Relaxed crystal structures

BaPd3Hg2 (P6/mmm), relaxed in r2SCAN:
{"group": "P6/mmm", "cell": {"a": 5.875, "c": 4.38}, "sites": [["Ba", "1a", 0, 0, 0], ["Pd", "3g", 0.5, 0, 0.5], ["Hg", "2c", "1/3", "2/3", 0]]}

BaPd3Hg2 (Pmmm), no spin, relaxed in r2SCAN:
{"group": "Pmmm", "cell": {"a": 5.942, "b": 10.063, "c": 4.429}, "sites": [["Ba", "1c", 0, 0, 0.5], ["Ba", "1f", 0.5, 0.5, 0], ["Pd", "1d", 0.5, 0, 0.5], ["Pd", "1g", 0, 0.5, 0.5], ["Pd", "4z", 0.2664, 0.2679, 0.5], ["Hg", "2m", 0, 0.3196, 0], ["Hg", "2o", 0.5, 0.1599, 0]]}

BaPd3Zn2 (P6/mmm), relaxed in r2SCAN:
{"group": "P6/mmm", "cell": {"a": 5.749, "c": 3.971}, "sites": [["Ba", "1a", 0, 0, 0], ["Pd", "3g", 0.5, 0, 0.5], ["Zn", "2c", "1/3", "2/3", 0]]}

BaPd3Al2 (P6/mmm), relaxed in r2SCAN:
{"group": "P6/mmm", "cell": {"a": 5.834, "c": 3.931}, "sites": [["Ba", "1a", 0, 0, 0], ["Pd", "3g", 0.5, 0, 0.5], ["Al", "2c", "1/3", "2/3", 0]]}

SrPd3Al2 (P6/mmm), relaxed in r2SCAN:
{"group": "P6/mmm", "cell": {"a": 5.712, "c": 3.919}, "sites": [["Sr", "1a", 0, 0, 0], ["Pd", "3g", 0.5, 0, 0.5], ["Al", "2c", "1/3", "2/3", 0]]}
